Relaxed structures from a DFT study of Ni(CH2CHCH)Cp adsorbed on Si-terminated NiSi2(111)

They can include metastable forms and reference structures, such as a clean host or a free molecule. Learned potentials proposed many of the starting structures, and made any amorphous part.

A slab (C8H9Ni37Si72), relaxed in rev-vdW-DF2 with the first 54 atoms held:
126
Lattice="11.5344 0 0 -5.7672 9.9891 0 0 0 27.5" pbc="T T F"
Si 0 2.22 6
Si 3.845 2.22 6
Si 7.69 2.22 6
Si -1.922 5.55 6
Si 1.922 5.55 6
Si 5.767 5.55 6
Si -3.845 8.879 6
Si 0 8.879 6
Si 3.845 8.879 6
Ni 1.922 1.11 6.785
Ni 5.767 1.11 6.785
Ni 9.612 1.11 6.785
Ni 0 4.44 6.785
Ni 3.845 4.44 6.785
Ni 7.69 4.44 6.785
Ni -1.922 7.769 6.785
Ni 1.922 7.769 6.785
Ni 5.767 7.769 6.785
Si 0 0 7.57
Si 3.845 0 7.57
Si 7.69 0 7.57
Si -1.922 3.33 7.57
Si 1.922 3.33 7.57
Si 5.767 3.33 7.57
Si -3.845 6.659 7.57
Si 0 6.659 7.57
Si 3.845 6.659 7.57
Si 1.922 1.11 9.139
Si 5.767 1.11 9.139
Si 9.612 1.11 9.139
Si 0 4.44 9.139
Si 3.845 4.44 9.139
Si 7.69 4.44 9.139
Si -1.922 7.769 9.139
Si 1.922 7.769 9.139
Si 5.767 7.769 9.139
Ni 0 0 9.924
Ni 3.845 0 9.924
Ni 7.69 0 9.924
Ni -1.922 3.33 9.924
Ni 1.922 3.33 9.924
Ni 5.767 3.33 9.924
Ni -3.845 6.659 9.924
Ni 0 6.659 9.924
Ni 3.845 6.659 9.924
Si 0 2.22 10.709
Si 3.845 2.22 10.709
Si 7.69 2.22 10.709
Si -1.922 5.55 10.709
Si 1.922 5.55 10.709
Si 5.767 5.55 10.709
Si -3.845 8.879 10.709
Si 0 8.879 10.709
Si 3.845 8.879 10.709
Si -1.877 3.312 12.281
Si 1.962 3.309 12.282
Si 5.785 3.307 12.271
Si -3.815 6.641 12.28
Si 0.049 6.635 12.271
Si 3.866 6.643 12.272
Si -5.734 9.971 12.29
Si -1.894 9.962 12.281
Si 1.953 9.969 12.277
Ni 7.717 2.207 13.044
Ni -1.867 5.539 13.041
Ni 5.777 5.526 13.035
Ni 0.042 8.846 13.043
Ni 0.046 2.209 13.057
Ni 3.881 2.19 13.069
Ni 1.968 5.522 13.084
Ni -3.813 8.85 13.065
Ni 3.865 8.857 13.054
Si 7.723 4.434 13.747
Si 5.806 1.071 13.835
Si 9.655 1.091 13.812
Si 5.789 7.746 13.826
Si 1.96 1.078 13.867
Si 0.04 4.419 13.873
Si 3.887 4.398 13.89
Si 1.959 7.743 13.883
Si -1.877 7.756 13.856
Si 7.745 2.197 15.432
Si -1.848 5.538 15.437
Si 5.795 5.516 15.435
Si 0.068 8.827 15.435
Si 0.089 2.192 15.481
Si 3.91 2.157 15.485
Si 1.998 5.495 15.48
Si -3.791 8.828 15.478
Si 3.886 8.861 15.463
Ni 7.738 4.462 15.981
Ni 5.853 1.036 16.113
Ni 9.69 1.113 16.069
Ni 5.795 7.729 16.097
Ni 1.983 1.05 16.165
Ni 0.054 4.402 16.182
Ni 3.924 4.359 16.201
Ni -1.85 7.742 16.163
Ni 1.985 7.732 16.197
Si 1.979 3.272 16.944
Si 5.942 3.261 16.921
Si 9.58 3.321 16.869
Si -3.814 6.617 16.883
Si 0.055 6.624 16.899
Si 3.924 6.594 16.904
Si -5.738 9.946 16.942
Si -1.846 9.958 16.916
Si 7.797 0.002 16.977
Ni 8.985 1.189 18.524
C 9.061 3.248 18.661
C 6.405 3.16 18.784
C 5.598 9.682 18.863
H 3.63 8.531 19.03
H 6.211 8.779 19.069
H 5.769 2.368 19.218
H 6.045 4.109 19.237
C 4.138 9.475 19.227
C 7.836 2.983 19.263
H -1.636 3.389 19.359
C 0.229 0.857 19.716
H 1.211 1.326 19.67
C 9.569 0.374 20.282
H 7.873 2.955 20.362
C 10.738 1.216 20.535
H 8.728 0.261 20.968
H -0.771 2.027 21.264

A slab (C8H9Ni37Si72), relaxed in rev-vdW-DF2 with the first 54 atoms held:
126
Lattice="11.5344 0 0 -5.7672 9.9891 0 0 0 27.5" pbc="T T F"
Si 0 2.22 6
Si 3.845 2.22 6
Si 7.69 2.22 6
Si -1.922 5.55 6
Si 1.922 5.55 6
Si 5.767 5.55 6
Si -3.845 8.879 6
Si 0 8.879 6
Si 3.845 8.879 6
Ni 1.922 1.11 6.785
Ni 5.767 1.11 6.785
Ni 9.612 1.11 6.785
Ni 0 4.44 6.785
Ni 3.845 4.44 6.785
Ni 7.69 4.44 6.785
Ni -1.922 7.769 6.785
Ni 1.922 7.769 6.785
Ni 5.767 7.769 6.785
Si 0 0 7.57
Si 3.845 0 7.57
Si 7.69 0 7.57
Si -1.922 3.33 7.57
Si 1.922 3.33 7.57
Si 5.767 3.33 7.57
Si -3.845 6.659 7.57
Si 0 6.659 7.57
Si 3.845 6.659 7.57
Si 1.922 1.11 9.139
Si 5.767 1.11 9.139
Si 9.612 1.11 9.139
Si 0 4.44 9.139
Si 3.845 4.44 9.139
Si 7.69 4.44 9.139
Si -1.922 7.769 9.139
Si 1.922 7.769 9.139
Si 5.767 7.769 9.139
Ni 0 0 9.924
Ni 3.845 0 9.924
Ni 7.69 0 9.924
Ni -1.922 3.33 9.924
Ni 1.922 3.33 9.924
Ni 5.767 3.33 9.924
Ni -3.845 6.659 9.924
Ni 0 6.659 9.924
Ni 3.845 6.659 9.924
Si 0 2.22 10.709
Si 3.845 2.22 10.709
Si 7.69 2.22 10.709
Si -1.922 5.55 10.709
Si 1.922 5.55 10.709
Si 5.767 5.55 10.709
Si -3.845 8.879 10.709
Si 0 8.879 10.709
Si 3.845 8.879 10.709
Si -1.905 3.307 12.273
Si 1.939 3.325 12.269
Si 5.798 3.314 12.276
Si -3.785 6.625 12.278
Si 0.032 6.646 12.282
Si 3.882 6.647 12.281
Si -5.733 9.966 12.28
Si -1.883 9.966 12.28
Si 1.952 9.967 12.29
Ni 0.016 2.213 13.03
Ni 3.865 2.21 13.031
Ni 1.951 5.539 13.046
Ni 5.824 5.534 13.04
Ni -3.795 8.838 13.044
Ni 7.702 2.199 13.071
Ni -1.856 5.504 13.091
Ni 0.03 8.863 13.08
Ni 3.883 8.863 13.061
Si 1.943 1.086 13.757
Si 9.641 1.099 13.834
Si 3.884 4.435 13.804
Si 5.782 1.09 13.858
Si 0.078 4.401 13.932
Si 7.737 4.416 13.874
Si -1.878 7.729 13.872
Si 1.962 7.747 13.863
Si 5.81 7.745 13.851
Si 0.045 2.176 15.433
Si 3.866 2.204 15.41
Si 5.863 5.529 15.423
Si -3.76 8.808 15.446
Si 7.705 2.179 15.481
Si -1.79 5.467 15.492
Si 1.999 5.521 15.464
Si 0.055 8.838 15.515
Si 3.916 8.838 15.466
Ni 1.936 1.034 15.991
Ni 5.74 1.081 16.138
Ni 9.638 1.082 16.108
Ni 3.942 4.452 16.061
Ni 1.993 7.744 16.147
Ni 7.781 4.399 16.182
Ni -1.835 7.688 16.171
Ni 5.844 7.725 16.156
Ni 0.169 4.341 16.27
Si -1.816 3.266 16.918
Si 5.808 3.325 16.907
Si -3.777 6.62 16.891
Si 0.102 6.601 16.943
Si 3.908 6.622 16.906
Si -5.728 9.978 16.867
Si 1.945 9.966 16.927
Si 2.213 3.115 17.049
Si -1.929 9.967 16.954
Ni 5.121 1.902 18.511
C 3.076 2.675 18.71
H -3.601 9.708 18.718
C 3.212 0.079 18.794
C 7.668 0.226 18.843
H 8.74 0.182 19.128
H 7.649 2.486 19.094
C 7.079 1.566 19.229
C 3.299 1.462 19.378
H 3.134 3.56 19.363
H -2 9.348 19.412
H 1.212 8.157 19.562
C 1.093 9.237 19.637
C 6.124 1.358 20.246
H 3.392 1.5 20.471
C 0.234 9.9 20.451
H 5.81 2.103 20.979
H -0.451 9.438 21.162

A slab (C8H9Ni37Si72), relaxed in rev-vdW-DF2 with the first 54 atoms held:
126
Lattice="11.5344 0 0 -5.7672 9.9891 0 0 0 27.5" pbc="T T F"
Si 0 2.22 6
Si 3.845 2.22 6
Si 7.69 2.22 6
Si -1.922 5.55 6
Si 1.922 5.55 6
Si 5.767 5.55 6
Si -3.845 8.879 6
Si 0 8.879 6
Si 3.845 8.879 6
Ni 1.922 1.11 6.785
Ni 5.767 1.11 6.785
Ni 9.612 1.11 6.785
Ni 0 4.44 6.785
Ni 3.845 4.44 6.785
Ni 7.69 4.44 6.785
Ni -1.922 7.769 6.785
Ni 1.922 7.769 6.785
Ni 5.767 7.769 6.785
Si 0 0 7.57
Si 3.845 0 7.57
Si 7.69 0 7.57
Si -1.922 3.33 7.57
Si 1.922 3.33 7.57
Si 5.767 3.33 7.57
Si -3.845 6.659 7.57
Si 0 6.659 7.57
Si 3.845 6.659 7.57
Si 1.922 1.11 9.139
Si 5.767 1.11 9.139
Si 9.612 1.11 9.139
Si 0 4.44 9.139
Si 3.845 4.44 9.139
Si 7.69 4.44 9.139
Si -1.922 7.769 9.139
Si 1.922 7.769 9.139
Si 5.767 7.769 9.139
Ni 0 0 9.924
Ni 3.845 0 9.924
Ni 7.69 0 9.924
Ni -1.922 3.33 9.924
Ni 1.922 3.33 9.924
Ni 5.767 3.33 9.924
Ni -3.845 6.659 9.924
Ni 0 6.659 9.924
Ni 3.845 6.659 9.924
Si 0 2.22 10.709
Si 3.845 2.22 10.709
Si 7.69 2.22 10.709
Si -1.922 5.55 10.709
Si 1.922 5.55 10.709
Si 5.767 5.55 10.709
Si -3.845 8.879 10.709
Si 0 8.879 10.709
Si 3.845 8.879 10.709
Si -1.883 3.318 12.276
Si 1.961 3.312 12.28
Si 5.804 3.325 12.274
Si -3.831 6.638 12.275
Si 0.024 6.631 12.272
Si 3.869 6.644 12.283
Si -5.741 9.966 12.286
Si -1.895 9.961 12.281
Si 1.952 9.967 12.282
Ni 3.898 2.207 13.032
Ni 7.733 2.217 13.036
Ni 0.025 8.836 13.042
Ni 0.043 2.205 13.065
Ni -1.907 5.536 13.059
Ni 1.951 5.524 13.055
Ni 5.782 5.531 13.076
Ni -3.817 8.844 13.056
Ni 3.873 8.86 13.063
Si 1.974 1.083 13.801
Si 5.818 1.081 13.774
Si 9.646 1.092 13.837
Si 0.022 4.429 13.842
Si 3.864 4.411 13.88
Si 7.707 4.425 13.866
Si -1.895 7.747 13.884
Si 1.956 7.739 13.865
Si 5.793 7.751 13.881
Si 3.954 2.172 15.444
Si 7.759 2.205 15.436
Si -1.916 5.535 15.449
Si 0.063 8.811 15.435
Si 0.068 2.195 15.46
Si 1.955 5.512 15.466
Si 5.764 5.526 15.494
Si -3.796 8.838 15.464
Si 3.886 8.854 15.48
Ni 5.882 1.025 16.014
Ni 2.036 1.074 16.047
Ni 9.677 1.099 16.119
Ni 0 4.434 16.119
Ni 3.834 4.371 16.176
Ni 7.691 4.428 16.16
Ni -1.876 7.747 16.205
Ni 1.98 7.718 16.17
Ni 5.798 7.76 16.18
Si 0.1 0.047 16.919
Si 3.915 0.024 16.928
Si 5.785 3.222 16.936
Si 9.624 3.306 16.898
Si -3.822 6.64 16.923
Si 0.041 6.626 16.9
Si 3.886 6.595 16.946
Si 1.984 9.965 16.889
Si 1.877 3.217 16.954
Ni 3.074 1.526 18.451
C 1.469 2.796 18.738
C 0.315 0.367 18.795
C 5.804 2.828 18.852
H 6.889 2.685 19.025
H 5.469 0.621 19.231
H -4.953 9.455 19.203
H 10.838 0.366 19.25
C 1.043 1.595 19.3
C 5.005 1.606 19.258
H 1.705 3.581 19.468
H 5.536 4.966 19.594
C 5.213 3.927 19.665
C 4.046 2.015 20.213
H 1.033 1.608 20.401
C 4.191 3.454 20.423
H 3.558 1.349 20.93
H 3.563 4.051 21.085
